Relaxed structures: amorphous Hf50Nb38Ta12 oxide

A learned potential made each cell by melting and quenching, and DFT then relaxed it at 0 K.

A cell of the glass, with its volume free (Hf15Nb12O70Ta4), relaxed in r2SCAN+rVV10:
101
Lattice="10.9558 0 0 0 10.9558 0 0 0 10.9558" pbc="T T T"
O 1.524 2.906 0.086
Nb 10.586 3.944 0.129
O 9.032 5.012 0.111
O 1.249 8.685 0.138
O 10.442 10.616 0.107
O 5.715 6.663 0.516
O 10.05 7.452 0.545
Hf 3.081 1.721 0.73
Nb 8.957 0.676 0.756
O 5.159 1.954 1.067
Nb 7.337 5.049 1.234
Nb 4.114 5.695 1.454
Hf 2.821 9.172 1.52
O 8.652 9.722 1.467
O 3.859 10.891 1.513
Hf 10.606 8.995 1.578
O 2.913 7.116 1.66
O 6.076 9.477 1.808
O 3.272 4.057 1.895
O 10.946 3.917 1.994
O 1.259 10.449 2.005
O 7.477 0.852 2.099
O 8.074 3.631 2.126
O 7.613 6.755 2.145
Ta 5.658 0.384 2.194
O 10.017 1.363 2.187
O 2.172 1.865 2.512
O 5.765 4.798 2.526
Nb 7.544 8.532 2.614
Hf 1.762 3.762 3.237
O 0.931 8.246 3.211
O 9.395 8.262 3.292
Hf 9.502 3.05 3.388
O 3.519 8.947 3.443
Nb 0.836 0.687 3.501
O 1.603 5.699 3.493
O 4.178 6.339 3.565
O 5.136 0.357 3.964
Nb 2.462 7.244 4.098
O 0.38 2.491 4.2
O 10.556 10.376 4.183
O 9.685 4.79 4.392
O 6.961 8.795 4.351
Hf 5.098 4.807 4.52
O 8.434 1.928 4.629
O 2.108 0.329 4.726
O 3.231 3.857 4.754
Nb 10.547 8.506 4.806
Hf 3.767 10.254 5.106
O 0.497 6.923 5.396
O 6.519 3.626 5.48
O 6.165 6.197 5.544
O 2.277 8.756 5.614
O 3.03 6.378 5.845
O 9.04 7.329 5.768
Ta 10.145 5.496 6.047
O 0.76 4.473 6.239
Hf 6.539 8.056 6.156
Nb 7.8 2.425 6.274
O 4.755 8.886 6.326
O 3.926 0.8 6.573
Ta 2.726 4.453 6.63
O 10.413 9.23 6.605
O 8.546 4.579 6.765
O 7.003 0.914 6.886
O 4.637 4.596 6.851
O 9.626 2.299 6.998
Hf 6.641 5.045 7.282
Hf 2.998 7.849 7.336
O 7.681 9.352 7.296
Nb 9.23 8.185 7.666
O 2.593 2.889 7.791
O 7.352 6.892 7.799
O 2.378 5.586 8.145
O 10.173 6.488 8.071
O 2.86 10.039 8.148
O 0.843 0.767 8.324
Ta 3.402 0.975 8.307
O 6.749 3.265 8.32
O 4.661 7.313 8.451
Nb 10.319 1.836 8.623
O 1.521 8.064 8.665
Hf 7.14 10.842 8.659
O 9.049 0.429 8.823
O 5.215 0.738 8.937
O 0.119 3.585 9.085
O 10.107 8.864 9.168
Hf 1.19 9.978 9.432
Hf 2.341 4.139 9.634
O 6.646 9.17 9.743
O 3.865 2.652 9.868
Hf 0.173 7.103 9.903
Hf 5.921 2.496 10.057
Nb 5.322 7.927 10.085
O 2.506 0.383 10.245
O 7.283 1.026 10.479
O 9.658 2.26 10.608
O 3.63 5.322 10.623
O 0.893 5.386 10.612
O 6.378 4.274 10.812
O 3.947 8.861 10.751

A cell of the glass, with its volume free (Hf16Nb12O72Ta4), relaxed in r2SCAN+rVV10:
104
Lattice="11.1871 0 0 0 11.1871 0 0 0 11.1871" pbc="T T T"
O 4.494 10.164 0.04
Hf 5.883 8.585 0.066
Nb 1.475 8.955 0.101
O 10.651 4.988 0.261
O 6.945 6.836 0.341
O 2.026 2.065 0.401
Hf 0.062 0.671 0.518
O 1.888 10.836 0.478
O 10.537 2.539 0.79
Hf 1.148 3.824 0.761
Hf 7.82 0.254 0.934
Hf 3.666 0.674 0.883
O 7.909 4.584 0.911
O 2.538 5.234 1.001
O 11.153 7.673 0.959
Nb 6.155 3.207 1.091
O 4.559 2.453 1.514
O 2.291 8.654 1.676
O 7.649 2.216 1.752
O 9.683 11.176 1.908
Hf 9.469 3.717 2.025
O 5.656 8.738 2.093
Hf 7.505 6.154 2.268
O 5.796 4.716 2.431
O 9.548 5.841 2.458
O 0.318 4.049 2.583
O 8.477 8.042 2.552
O 3.771 10.999 2.596
O 0.749 0.781 2.725
Nb 10.425 7.533 2.678
O 7.365 10.586 2.774
O 3.883 6.977 2.991
Hf 3.8 9.072 3.049
O 9.664 2.268 3.529
Nb 10.356 0.6 3.563
O 8.037 4.378 3.623
O 0.652 6.584 3.621
Nb 7.032 8.998 3.689
O 3.131 4.519 3.804
Ta 4.661 5.607 3.799
O 6.482 6.893 3.821
O 10.722 8.867 3.984
Hf 1.149 4.574 4.301
O 2.656 8.738 4.624
O 5.333 9.484 4.619
O 1.236 2.644 5.012
O 10.399 4.734 5.127
Hf 1.098 7.804 5.241
O 8.134 9.119 5.186
O 9.653 0.199 5.422
O 3.697 0.898 5.389
Ta 8.631 4.309 5.386
O 6.736 0.635 5.737
O 4.791 5.895 5.728
O 1.658 5.796 5.898
O 0.66 9.838 6.001
O 6.672 3.883 6.139
Hf 4.968 10.826 6.067
Ta 2.556 2.181 6.214
O 9.111 2.703 6.276
O 3.823 3.53 6.285
O 10.43 7.562 6.39
Hf 9.762 9.538 6.392
O 8.307 5.873 6.468
Ta 8.223 1.106 6.702
Nb 5.304 4.656 7.067
O 3.566 9.877 7.235
O 1.76 7.822 7.342
Nb 1.606 9.617 7.642
O 2.142 0.929 7.685
O 1.697 3.357 7.688
Hf 1.763 5.432 7.843
Nb 9.272 6.78 7.755
O 8.826 10.871 7.811
O 8.535 8.455 7.913
O 5.461 0.25 8.072
O 7.425 1.899 8.248
O 10.97 9.666 8.339
O 6.239 5.567 8.434
O 11.101 5.994 8.433
O 4.875 3.172 8.52
O 3.522 5.687 8.654
Hf 4.277 10.18 9.19
Nb 5.85 1.833 9.27
Nb 2.024 2.154 9.336
O 8.88 5.613 9.328
O 5.598 8.805 9.268
O 2.318 9.498 9.526
O 0.482 1.334 9.704
Hf 9.321 9.875 9.675
O 3.734 1.164 9.846
O 1.791 4.095 9.954
O 9.67 7.844 10.038
Hf 7.115 5.286 10.199
O 1.479 7.043 10.26
O 6.808 3.259 10.365
Nb 10.831 6.461 10.362
O 9.236 0.471 10.668
Nb 3.525 5.745 10.675
O 5.096 4.811 11.046
O 7.633 9.7 11.021
O 10.963 9.882 11.001
O 6.096 1.063 11.127
O 4.141 7.39 11.075

A cell of the glass, with its volume free (Hf16Nb12O72Ta4), relaxed in r2SCAN+rVV10:
104
Lattice="11.327 0 0 0 11.327 0 0 0 11.327" pbc="T T T"
O 9.854 8.617 0.156
O 0.423 10.84 0.184
O 3.41 0.167 0.259
O 6.891 8.134 0.285
O 8.86 1.084 0.496
O 1.503 5.311 0.546
O 3.908 3.774 0.693
O 1.269 2.64 0.773
O 5.439 1.546 0.949
Ta 9.632 2.803 0.964
Nb 11.21 5.85 1.068
O 5.909 5.213 1.224
Hf 7.055 0.393 1.33
O 9.07 6.232 1.365
Nb 8.503 8.182 1.351
Hf 10.352 10.93 1.466
O 8.11 3.567 1.57
O 8.358 10.168 1.623
O 2.598 9.123 1.687
Hf 3.995 0.618 2.114
O 10.824 4.128 2.063
O 3.592 6.339 2.13
O 10.612 1.518 2.178
O 0.383 7.248 2.186
O 5.604 10.724 2.442
Hf 7.57 5.321 2.48
Hf 4.262 4.484 2.57
O 2.018 0.928 2.668
Hf 0.913 2.576 2.925
O 7.335 7.308 2.927
O 2.279 4.175 3.046
Nb 2.871 7.793 2.96
O 9.483 8.456 3.049
O 0.146 10.171 2.979
O 7.335 1.481 3.134
O 4.457 2.291 3.325
O 6.062 4.251 3.526
O 4.403 8.223 3.869
O 3.55 10.883 3.912
Hf 11.22 8.133 4.064
Ta 1.603 10.905 4.142
O 1.682 6.58 4.22
Nb 6.09 2.097 4.341
O 7.349 9.783 4.339
O 8.171 4.999 4.389
O 1.738 8.959 4.415
Hf 5.314 9.922 4.363
O 0.341 0.996 4.514
Nb 8.233 8.224 4.658
O 4.073 4.996 4.772
O 1.382 3.078 4.926
Ta 2.145 4.905 4.978
O 9.908 6.905 5.055
O 5.75 0.523 5.339
O 10.215 9.465 5.331
O 6.803 7.168 5.419
Hf 6.242 5.108 5.47
O 9.85 3.043 5.565
O 6.457 3.147 5.848
O 0.319 5.132 5.862
Hf 9.533 5.053 5.881
O 1.989 10.933 6.099
Nb 11.277 2.054 6.156
O 5.254 9.559 6.359
O 8.3 8.65 6.65
O 8.05 11.318 6.941
O 10.656 0.507 7.047
O 2.578 5.318 6.994
O 7.843 5.455 6.99
O 5.338 5.978 7.068
Nb 9.652 10.195 7.088
Nb 6.25 10.873 7.272
O 0.828 2.924 7.485
Hf 7.12 7.306 7.62
O 3.021 8.19 7.63
Ta 1.996 9.755 7.593
O 0.231 9.215 7.678
Nb 0.752 4.989 7.848
O 10.082 4.573 7.899
Hf 3.898 6.485 8.213
O 0.244 6.697 8.248
O 5.238 0.57 8.407
O 6.7 9.542 8.584
O 8.741 7.134 8.898
O 9.529 9.741 8.867
O 5.594 7.432 9.066
O 2.41 10.662 9.126
O 1.429 4.49 9.497
Hf 9.128 5.24 9.512
Hf 10.686 8.136 9.501
O 4.082 5.242 9.817
O 3.126 2.285 9.888
O 7.189 5.152 10.032
O 5.824 2.853 10.147
Hf 4.727 1.142 10.31
O 1.151 8.401 10.257
Nb 5.846 9.011 10.309
O 10.548 6.249 10.59
O 9.868 3.677 10.682
Nb 5.583 4.557 10.747
O 4.09 8.995 10.653
Nb 2.309 3.577 10.94
O 6.2 10.864 10.873
Hf 2.133 9.88 11.093

A cell of the glass, with its volume free (Hf16Nb11O67Ta3), relaxed in r2SCAN+rVV10:
97
Lattice="10.8529 0 0 0 10.8529 0 0 0 10.8529" pbc="T T T"
Hf 10.322 7.71 0.033
O 0.832 9.24 0.134
Hf 8.85 1.687 0.226
Nb 7.492 8.896 0.406
Hf 5.856 0.903 0.451
O 2.472 1.112 0.538
O 2.472 4.059 0.516
O 0.941 6.383 0.603
O 5.481 9.749 0.83
O 7.69 0.117 0.997
O 7.057 2.617 1.233
O 3.927 7.186 1.189
O 9.265 9.128 1.231
Ta 3.215 2.554 1.482
O 10.045 1.266 1.672
O 3.045 9.669 1.732
Nb 4.971 5.621 1.815
O 6.657 8.075 1.994
O 4.845 1.548 2.156
Nb 4.642 8.56 2.202
O 6.717 5.065 2.405
O 4.3 4.048 2.48
O 9.326 6.387 2.672
O 0.428 8.909 2.812
Hf 9.826 10.54 2.781
O 2.015 2.643 2.869
Hf 6.278 3.064 3.063
O 5.143 6.815 3.313
Hf 7.425 6.884 3.542
O 0.668 0.479 3.647
O 1.266 6.191 3.618
Nb 10.602 7.302 3.629
Hf 2.126 9.942 3.57
O 8.822 8.446 4.044
O 3.947 8.947 4.003
O 7.796 2.586 4.08
O 8.838 0.178 4.435
O 3.041 0.748 4.363
Ta 1.384 2.153 4.671
O 5.101 2.547 4.683
O 6.044 10.708 4.778
O 10.473 2.592 4.854
O 7.507 5.436 4.899
O 6.52 8.021 5.014
O 2.053 3.917 5.225
O 1.358 9.278 5.285
Nb 4.689 0.906 5.374
Nb 1.675 5.732 5.54
O 10.763 7.002 5.502
Hf 7.756 9.602 5.507
Hf 8.743 1.967 5.7
O 3.218 6.702 5.71
Hf 4.697 8.124 5.948
O 1.666 1.412 6.444
O 3.626 9.977 6.543
O 7.389 3.257 6.631
Nb 7.275 5.072 6.698
O 8.061 0.386 6.853
O 8.962 8.706 6.871
O 5.69 6.109 6.966
Nb 1.702 9.93 6.991
O 9.066 5.689 7.112
O 4.926 1.474 7.156
O 0.918 5.592 7.239
O 6.086 9.321 7.15
O 10.77 10.82 7.306
O 9.922 2.775 7.458
Hf 10.377 7.277 7.544
O 1.3 8.331 7.74
O 4.261 7.84 7.94
Hf 0.683 1.778 8.29
Hf 9.058 10.275 8.321
O 2.641 2.608 8.586
O 5.204 3.966 8.621
Hf 9.565 4.381 8.703
Nb 4.379 2.254 8.772
O 7.497 4.995 8.822
O 1.863 0.097 8.909
Hf 4.941 6.157 8.9
Nb 5.283 9.291 8.871
O 9.935 8.61 9.142
O 2.998 5.808 9.302
O 10.5 6.114 9.368
O 9.9 0.905 9.545
O 0.486 3.603 9.492
O 7.285 9.83 9.507
O 4.754 0.343 9.559
O 6.977 1.817 9.733
O 5.914 7.764 9.816
O 3.536 8.985 9.888
Hf 6.725 3.76 10.236
Nb 1.524 5.156 10.184
O 8.813 3.634 10.453
Ta 2.349 10.158 10.612
O 4.722 2.651 10.747
O 5.495 5.352 10.837
O 8.304 7.301 10.803

A cell of the glass, with its volume free (Hf15Nb12O70Ta4), relaxed in r2SCAN+rVV10:
101
Lattice="10.9581 0 0 0 10.9581 0 0 0 10.9581" pbc="T T T"
O 10.418 6.893 0.018
O 6.393 1.254 0.327
O 8.015 3.495 0.255
Nb 7.742 5.528 0.338
O 3.379 1.23 0.45
Hf 1.346 6.956 0.513
Nb 9.606 10.651 0.641
O 3.448 4.018 1.091
O 3.396 6.509 1.079
O 0.397 10.424 1.123
Ta 5.098 0.281 1.172
Ta 9.826 3.174 1.247
O 0.732 2.858 1.269
O 7.308 7.048 1.325
O 9.205 1.448 1.478
Hf 2.556 2.369 1.908
O 8.967 4.943 1.945
O 8.572 9.712 1.977
O 5.843 9.775 2.005
O 1.153 5.623 2.183
O 0.923 8.081 2.175
Nb 3.317 5.288 2.585
O 4.662 1.478 2.704
Hf 7.17 8.466 2.705
Hf 1.041 9.987 2.984
O 1.388 1.157 3.059
O 5.029 5.346 3.231
O 9.942 3.165 3.312
O 2.986 9.834 3.391
O 2.659 3.661 3.546
O 7.088 3.409 3.727
Nb 0.867 6.816 3.699
O 10.414 0.039 3.834
O 7.08 0.502 3.841
O 2.759 6.737 3.838
Ta 8.532 4.769 3.88
O 7.369 6.195 3.968
O 5.511 8.223 4.074
Nb 0.083 1.948 4.321
Nb 5.995 1.974 4.286
O 10.235 5.782 4.274
O 0.418 8.59 4.438
O 8.342 8.663 4.396
Hf 8.689 10.668 4.81
Hf 5.382 6.398 4.932
Hf 4.007 9.347 4.959
O 4.368 2.635 5.111
O 0.738 3.672 5.216
O 1.719 1.51 5.426
O 9.588 1.551 5.535
Nb 2.758 3.362 5.747
O 3.806 5.048 5.697
O 4.753 0.06 5.766
O 8.793 4.251 5.769
O 1.178 6.594 5.855
O 4.027 7.557 6.005
O 6.769 1.945 6.054
O 2.129 9.741 6.094
O 7.155 9.906 6.149
O 9.764 9.727 6.341
Hf 10.657 5.114 6.389
O 6.712 6.805 6.412
Nb 8.027 8.098 6.365
O 9.668 7.09 6.509
Hf 0.48 8.438 6.541
Nb 1.945 0.446 7.043
Hf 8.494 2.59 7.113
Nb 2.965 6.276 7.149
Nb 6.009 0.094 7.311
O 3.027 2.164 7.337
O 1.819 4.565 7.276
O 0.274 0.469 7.664
O 10.348 3.455 7.723
O 8.014 0.666 7.853
O 2.418 7.863 7.972
O 5.194 9.63 8.065
O 8.222 8.624 8.164
O 4.137 5.599 8.324
O 10.834 5.9 8.338
O 10.932 8.79 8.431
O 7.42 3.454 8.458
Hf 9.539 10.385 8.501
O 2.861 10.847 8.638
O 5.473 1.341 8.711
Ta 0.621 4.162 9.173
Hf 9.667 7.388 9.256
Hf 3.459 1.732 9.399
O 1.682 2.666 9.512
Nb 3.66 8.895 9.52
O 8.118 6.128 9.63
O 4.468 3.419 9.742
O 4.572 7.396 9.935
O 9.737 0.755 9.988
Hf 6.427 2.902 10.017
O 1.925 5.429 10.061
O 9.239 9.27 10.282
Hf 4.037 5.375 10.376
O 10.325 4.099 10.513
O 2.157 8.562 10.554
O 4.522 10.106 10.673
O 5.995 4.907 10.945

A cell of the glass, with its volume free (Hf15Nb12O70Ta4), relaxed in r2SCAN+rVV10:
101
Lattice="10.9697 0 0 0 10.9697 0 0 0 10.9697" pbc="T T T"
Ta 2.998 0.606 0.201
O 9.165 0.956 0.163
Hf 0.175 2.203 0.247
Hf 8.033 5.041 0.172
O 2.904 9.6 0.259
O 5.984 5.248 0.432
O 9.907 6.138 0.516
O 8.988 9.075 0.471
Nb 7.567 10.29 0.503
O 0.945 4.16 0.611
O 1.046 0.343 0.652
O 4.606 1.607 0.771
O 6.227 9.122 0.92
O 7.72 6.823 1.294
Hf 5.69 7.095 1.404
Hf 8.314 2.282 1.543
O 0.313 8.33 1.632
Ta 9.534 7.641 1.718
O 3.686 6.658 1.858
O 7.454 0.444 2.066
O 8.192 4.263 2.054
Hf 1.449 9.853 2.128
O 2.86 0.666 2.231
O 10.292 2.132 2.168
O 3.349 3.664 2.256
Nb 4.128 2.003 2.819
O 5.593 5.388 2.912
O 5.958 2.583 3.031
Nb 3.633 5.326 3.085
O 8.533 8.625 3.157
O 3.03 9.094 3.194
O 10.077 6.514 3.279
O 5.123 0.124 3.418
O 5.666 8.039 3.438
O 0.34 10.719 3.421
Hf 7.095 4.367 3.708
O 8.23 2.329 3.768
O 1.947 5.901 3.765
Hf 10.044 1.114 3.968
Nb 6.922 0.837 4.2
Nb 4.493 9.496 4.197
O 7.593 6.22 4.4
Nb 7.422 8.03 4.488
O 3.7 2.319 4.608
Nb 0.363 6.397 4.622
O 8.517 10.938 4.616
O 0.671 8.317 4.893
O 4.222 5.078 5.038
O 6.326 9.598 5.266
O 10.955 4.72 5.377
O 6.07 1.501 5.621
O 6.721 3.863 5.619
O 10.528 1.837 5.67
O 3.68 10.016 5.796
Hf 4.788 3.173 6.107
O 2.548 7.256 6.271
O 8.218 8.251 6.26
O 5.427 7.442 6.378
O 0.592 10.442 6.469
Nb 3.983 6.194 6.662
O 0.013 6.807 6.692
Nb 0.975 8.634 6.778
O 8.771 5.733 6.884
O 3.147 4.152 7.06
Nb 0.004 1.096 7.341
O 0.923 2.94 7.276
Nb 6.331 9.017 7.341
Hf 10.732 4.682 7.377
Hf 7.479 4.309 7.459
O 5.473 4.888 7.505
O 5.926 10.764 7.516
O 4.232 1.944 7.671
Hf 3.769 10.744 7.695
O 9.238 0.557 7.821
O 9.271 3.398 7.902
Ta 9.137 7.391 7.871
O 2.049 0.958 7.982
O 10.449 8.719 8.07
O 2.274 9.184 8.19
O 6.882 2.571 8.386
Ta 2.508 2.886 8.395
O 4.704 8.912 8.416
O 3.628 6.389 8.558
O 7.58 8.242 8.661
O 1.264 4.585 8.939
O 10.11 6.057 9.011
O 7.28 5.37 9.231
Hf 8.665 1.826 9.307
O 10.798 1.76 9.286
O 4.268 3.61 9.632
Hf 5.183 5.406 9.559
O 4.176 0.344 9.655
Hf 5.548 1.955 9.821
Hf 3.236 8.158 9.765
O 6.997 0.341 9.969
O 2.198 2.185 10.325
Nb 0.56 5.555 10.47
O 1.763 6.94 10.487
O 4.864 7.273 10.523
O 9.427 3.459 10.763
O 7.05 2.814 10.951
